Relaxed structures from a DFT study of CH3NHCH adsorbed on Ni-terminated δ-Ni2Si(100) (axes b < a < c)

They can include metastable forms and reference structures, such as a clean host or a free molecule. Learned potentials proposed many of the starting structures, and made any amorphous part.

A slab (C2H5NNi48Si24), relaxed in rev-vdW-DF2 with the first 32 atoms held:
80
Lattice="10.2355 0 0 -0.551 10.2207 0 0 0 25" pbc="T T F"
Ni 0.311 1.679 6
Ni 7.85 4.234 6
Ni 5.154 6.789 6
Ni 2.457 9.344 6
Ni 4.737 0.949 6.646
Ni 2.041 3.504 6.646
Ni 9.58 6.059 6.646
Ni 6.883 8.614 6.646
Si 9.008 0.055 6.872
Si 6.311 2.61 6.872
Si 3.615 5.165 6.872
Si 0.918 7.72 6.872
Si 2.542 1.332 7.232
Si -0.155 3.887 7.232
Si 7.384 6.443 7.232
Si 4.687 8.998 7.232
Ni 8.507 2.226 7.459
Ni 5.81 4.782 7.459
Ni 3.114 7.337 7.459
Ni 0.417 9.892 7.459
Ni 6.777 0.401 8.104
Ni 4.081 2.956 8.104
Ni 1.384 5.511 8.104
Ni 8.923 8.067 8.104
Ni 0.762 2.154 8.508
Ni 8.3 4.709 8.508
Ni 5.604 7.264 8.508
Ni 2.907 9.819 8.508
Ni 9.268 0.329 9.154
Ni 6.571 2.884 9.154
Ni 3.874 5.439 9.154
Ni 1.178 7.994 9.154
Si 9.828 6.319 9.224
Si 5 1.224 9.358
Si 2.31 3.771 9.379
Si 7.134 8.897 9.375
Si 8.732 2.451 9.802
Si 6.029 5.017 9.798
Si 3.352 7.575 9.775
Si 0.64 10.143 9.782
Ni 2.783 1.584 9.941
Ni 0.081 4.121 9.895
Ni 7.612 6.69 9.9
Ni 4.925 9.248 9.943
Ni 7.194 0.835 10.544
Ni 4.493 3.402 10.545
Ni 1.838 5.906 10.563
Ni 9.287 8.548 10.555
Ni 0.381 1.735 11.031
Ni 5.203 6.849 11.032
Ni 2.517 9.415 11.03
Ni 7.849 4.222 11.093
Ni 9.554 6.013 11.396
Ni 4.739 0.946 11.591
Ni 1.985 3.528 11.642
Ni 6.911 8.561 11.633
Si 0.921 7.744 11.803
Ni 8.518 2.125 12.239
Si -0.209 3.871 12.213
Ni 5.732 4.771 12.24
Si 7.363 6.389 12.202
Ni 3.112 7.319 12.21
Ni 0.395 9.896 12.237
Si 2.539 1.341 12.274
Si 6.279 2.56 12.297
Si 4.695 8.989 12.272
Si 3.48 5.098 12.363
Si 8.399 10.098 12.424
Ni 6.75 0.366 12.917
Ni 4.057 2.924 12.914
Ni 1.157 5.671 12.979
Ni 9.091 7.794 12.969
C 9.858 6.533 14.18
H 9.27 5.717 14.626
H 1.383 7.467 14.671
N 0.883 6.578 14.769
H 0.77 4.826 15.916
C 1.213 5.827 15.989
H 2.303 5.733 16.066
H 0.819 6.345 16.877

A slab (C2H5NNi48Si24), relaxed in rev-vdW-DF2 with the first 32 atoms held:
80
Lattice="10.2355 0 0 -0.551 10.2207 0 0 0 25" pbc="T T F"
Ni 0.311 1.679 6
Ni 7.85 4.234 6
Ni 5.154 6.789 6
Ni 2.457 9.344 6
Ni 4.737 0.949 6.646
Ni 2.041 3.504 6.646
Ni 9.58 6.059 6.646
Ni 6.883 8.614 6.646
Si 9.008 0.055 6.872
Si 6.311 2.61 6.872
Si 3.615 5.165 6.872
Si 0.918 7.72 6.872
Si 2.542 1.332 7.232
Si -0.155 3.887 7.232
Si 7.384 6.443 7.232
Si 4.687 8.998 7.232
Ni 8.507 2.226 7.459
Ni 5.81 4.782 7.459
Ni 3.114 7.337 7.459
Ni 0.417 9.892 7.459
Ni 6.777 0.401 8.104
Ni 4.081 2.956 8.104
Ni 1.384 5.511 8.104
Ni 8.923 8.067 8.104
Ni 0.762 2.154 8.508
Ni 8.3 4.709 8.508
Ni 5.604 7.264 8.508
Ni 2.907 9.819 8.508
Ni 9.268 0.329 9.154
Ni 6.571 2.884 9.154
Ni 3.874 5.439 9.154
Ni 1.178 7.994 9.154
Si 4.995 1.22 9.335
Si 2.299 3.776 9.324
Si 9.835 6.334 9.348
Si 7.144 8.886 9.346
Si 8.739 2.461 9.794
Si 6.033 5.017 9.795
Si 3.335 7.588 9.789
Si 0.637 10.126 9.783
Ni 2.779 1.584 9.937
Ni 0.08 4.136 9.917
Ni 7.61 6.681 9.922
Ni 4.926 9.241 9.919
Ni 7.197 0.837 10.528
Ni 1.802 5.958 10.531
Ni 9.322 8.481 10.524
Ni 4.511 3.392 10.577
Ni 7.888 4.264 11.04
Ni 5.171 6.827 11.046
Ni 2.5 9.42 11.047
Ni 0.368 1.718 11.064
Ni 2.053 3.486 11.543
Ni 4.705 0.962 11.563
Ni 9.554 6.021 11.58
Ni 6.848 8.582 11.571
Ni 8.483 2.191 12.226
Si -0.149 3.852 12.237
Ni 5.796 4.758 12.235
Si 3.566 5.162 12.178
Ni 3.061 7.351 12.221
Ni 0.348 9.808 12.176
Si 2.471 1.247 12.277
Si 6.248 2.548 12.256
Si 7.36 6.42 12.251
Si 0.821 7.619 12.317
Si 4.656 9.015 12.258
Si 8.375 10.193 12.287
Ni 6.737 0.366 12.877
Ni 1.364 5.459 12.888
Ni 8.858 8.013 12.904
Ni 4.026 3.046 12.988
C 2.741 1.928 14.008
H 4.601 1.137 14.421
H 1.932 2.421 14.557
N 3.967 1.912 14.67
C 4.112 2.421 16.036
H 3.571 3.372 16.121
H 5.176 2.596 16.236
H 3.712 1.701 16.767

A slab (C2H5NNi48Si24), relaxed in rev-vdW-DF2 with the first 32 atoms held:
80
Lattice="10.2355 0 0 -0.551 10.2207 0 0 0 25" pbc="T T F"
Ni 0.311 1.679 6
Ni 7.85 4.234 6
Ni 5.154 6.789 6
Ni 2.457 9.344 6
Ni 4.737 0.949 6.646
Ni 2.041 3.504 6.646
Ni 9.58 6.059 6.646
Ni 6.883 8.614 6.646
Si 9.008 0.055 6.872
Si 6.311 2.61 6.872
Si 3.615 5.165 6.872
Si 0.918 7.72 6.872
Si 2.542 1.332 7.232
Si -0.155 3.887 7.232
Si 7.384 6.443 7.232
Si 4.687 8.998 7.232
Ni 8.507 2.226 7.459
Ni 5.81 4.782 7.459
Ni 3.114 7.337 7.459
Ni 0.417 9.892 7.459
Ni 6.777 0.401 8.104
Ni 4.081 2.956 8.104
Ni 1.384 5.511 8.104
Ni 8.923 8.067 8.104
Ni 0.762 2.154 8.508
Ni 8.3 4.709 8.508
Ni 5.604 7.264 8.508
Ni 2.907 9.819 8.508
Ni 9.268 0.329 9.154
Ni 6.571 2.884 9.154
Ni 3.874 5.439 9.154
Ni 1.178 7.994 9.154
Si 4.992 1.208 9.23
Si 2.291 3.792 9.374
Si 9.839 6.336 9.356
Si 7.149 8.881 9.378
Si 8.743 2.466 9.771
Si 6.031 5.029 9.778
Si 3.337 7.566 9.799
Si 0.633 10.128 9.797
Ni 2.773 1.588 9.869
Ni 0.079 4.141 9.946
Ni 7.619 6.694 9.947
Ni 4.921 9.232 9.911
Ni 1.804 5.947 10.546
Ni 9.334 8.509 10.543
Ni 7.221 0.801 10.55
Ni 4.447 3.427 10.598
Ni 0.375 1.75 11.018
Ni 7.904 4.298 11.046
Ni 5.213 6.846 11.033
Ni 2.451 9.342 11.081
Ni 4.697 0.905 11.407
Ni 2.062 3.468 11.637
Ni 9.578 6.063 11.589
Ni 6.821 8.646 11.64
Si 6.313 2.605 11.841
Si 2.511 1.285 12.147
Ni 8.521 2.2 12.189
Ni 5.785 4.783 12.219
Ni 3.111 7.263 12.234
Si 4.639 8.99 12.241
Ni 0.322 9.893 12.236
Si -0.155 3.893 12.277
Si 7.377 6.45 12.274
Si 0.873 7.685 12.299
Si 3.553 5.032 12.378
Si 8.301 10.207 12.384
Ni 1.352 5.493 12.921
Ni 8.891 8.038 12.918
Ni 6.545 0.553 12.991
Ni 4.209 2.74 13.003
C 5.721 1.82 14.181
H 3.263 10.118 14.375
H 6.344 2.638 14.571
N 4.459 1.856 14.804
C 3.727 0.635 15.18
H 2.669 0.879 15.342
H 4.375 2.577 15.527
H 4.165 0.21 16.097

A slab (C2H5NNi48Si24), relaxed in rev-vdW-DF2 with the first 32 atoms held:
80
Lattice="10.2355 0 0 -0.551 10.2207 0 0 0 25" pbc="T T F"
Ni 0.311 1.679 6
Ni 7.85 4.234 6
Ni 5.154 6.789 6
Ni 2.457 9.344 6
Ni 4.737 0.949 6.646
Ni 2.041 3.504 6.646
Ni 9.58 6.059 6.646
Ni 6.883 8.614 6.646
Si 9.008 0.055 6.872
Si 6.311 2.61 6.872
Si 3.615 5.165 6.872
Si 0.918 7.72 6.872
Si 2.542 1.332 7.232
Si -0.155 3.887 7.232
Si 7.384 6.443 7.232
Si 4.687 8.998 7.232
Ni 8.507 2.226 7.459
Ni 5.81 4.782 7.459
Ni 3.114 7.337 7.459
Ni 0.417 9.892 7.459
Ni 6.777 0.401 8.104
Ni 4.081 2.956 8.104
Ni 1.384 5.511 8.104
Ni 8.923 8.067 8.104
Ni 0.762 2.154 8.508
Ni 8.3 4.709 8.508
Ni 5.604 7.264 8.508
Ni 2.907 9.819 8.508
Ni 9.268 0.329 9.154
Ni 6.571 2.884 9.154
Ni 3.874 5.439 9.154
Ni 1.178 7.994 9.154
Si 5 1.218 9.32
Si 2.298 3.781 9.329
Si 9.836 6.337 9.343
Si 7.144 8.885 9.351
Si 8.736 2.463 9.787
Si 6.026 5.013 9.797
Si 3.339 7.572 9.79
Si 0.642 10.129 9.793
Ni 2.776 1.577 9.913
Ni 0.074 4.137 9.916
Ni 7.615 6.686 9.93
Ni 4.922 9.241 9.926
Ni 7.206 0.833 10.53
Ni 1.789 5.957 10.53
Ni 9.34 8.511 10.54
Ni 4.476 3.382 10.582
Ni 0.35 1.723 11.048
Ni 7.884 4.267 11.04
Ni 5.192 6.829 11.041
Ni 2.493 9.372 11.055
Ni 4.715 0.932 11.539
Ni 2.023 3.477 11.548
Ni 9.554 6.041 11.572
Ni 6.858 8.588 11.583
Si 2.537 1.312 12.229
Ni 8.481 2.187 12.225
Si 6.249 2.545 12.192
Si -0.182 3.87 12.233
Ni 5.781 4.761 12.221
Ni 3.086 7.285 12.224
Ni 0.387 9.87 12.227
Si 3.54 5.064 12.287
Si 7.367 6.422 12.264
Si 0.852 7.654 12.289
Si 4.658 8.977 12.25
Si 8.383 10.193 12.307
Ni 6.725 0.367 12.88
Ni 1.338 5.465 12.882
Ni 8.887 8.021 12.907
Ni 4.062 2.895 13.011
C 4.142 2.832 14.849
H 1.455 2.062 14.859
H 1.521 3.837 14.93
H 5.133 2.781 15.331
C 1.761 2.913 15.487
N 3.189 2.848 15.763
H 1.208 2.896 16.434
H 3.447 2.824 16.751

A slab (C2H5NNi48Si24), relaxed in rev-vdW-DF2 with the first 32 atoms held:
80
Lattice="10.2355 0 0 -0.551 10.2207 0 0 0 25" pbc="T T F"
Ni 0.311 1.679 6
Ni 7.85 4.234 6
Ni 5.154 6.789 6
Ni 2.457 9.344 6
Ni 4.737 0.949 6.646
Ni 2.041 3.504 6.646
Ni 9.58 6.059 6.646
Ni 6.883 8.614 6.646
Si 9.008 0.055 6.872
Si 6.311 2.61 6.872
Si 3.615 5.165 6.872
Si 0.918 7.72 6.872
Si 2.542 1.332 7.232
Si -0.155 3.887 7.232
Si 7.384 6.443 7.232
Si 4.687 8.998 7.232
Ni 8.507 2.226 7.459
Ni 5.81 4.782 7.459
Ni 3.114 7.337 7.459
Ni 0.417 9.892 7.459
Ni 6.777 0.401 8.104
Ni 4.081 2.956 8.104
Ni 1.384 5.511 8.104
Ni 8.923 8.067 8.104
Ni 0.762 2.154 8.508
Ni 8.3 4.709 8.508
Ni 5.604 7.264 8.508
Ni 2.907 9.819 8.508
Ni 9.268 0.329 9.154
Ni 6.571 2.884 9.154
Ni 3.874 5.439 9.154
Ni 1.178 7.994 9.154
Si 4.983 1.218 9.234
Si 2.294 3.783 9.378
Si 9.842 6.333 9.356
Si 7.157 8.881 9.37
Si 8.742 2.461 9.781
Si 6.039 5.03 9.772
Si 3.337 7.566 9.795
Si 0.634 10.128 9.798
Ni 2.762 1.578 9.916
Ni 0.085 4.136 9.947
Ni 7.624 6.691 9.946
Ni 4.931 9.243 9.869
Ni 4.465 3.421 10.542
Ni 1.806 5.948 10.544
Ni 9.336 8.51 10.546
Ni 7.223 0.802 10.588
Ni 0.36 1.736 11.039
Ni 7.907 4.285 11.048
Ni 5.215 6.852 11.019
Ni 2.455 9.34 11.08
Ni 4.695 0.906 11.408
Ni 2.075 3.441 11.637
Ni 9.578 6.052 11.589
Ni 6.847 8.636 11.631
Si 6.301 2.608 11.883
Si 4.643 8.955 12.143
Ni 8.503 2.197 12.228
Ni 5.782 4.793 12.194
Ni 3.112 7.251 12.243
Ni 0.348 9.88 12.237
Si 2.539 1.28 12.252
Si -0.15 3.874 12.272
Si 7.384 6.444 12.276
Si 0.876 7.665 12.298
Si 3.55 5.018 12.359
Si 8.334 10.206 12.371
Ni 1.353 5.472 12.917
Ni 8.902 8.032 12.919
Ni 6.565 0.508 12.99
Ni 4.229 2.75 12.976
C 5.509 1.946 14.161
H 4.612 0.142 14.538
N 5.492 0.648 14.683
H 6.253 2.557 14.693
C 6.163 0.314 15.949
H 7.148 0.794 15.962
H 5.741 9.446 16.007
H 5.566 0.665 16.805
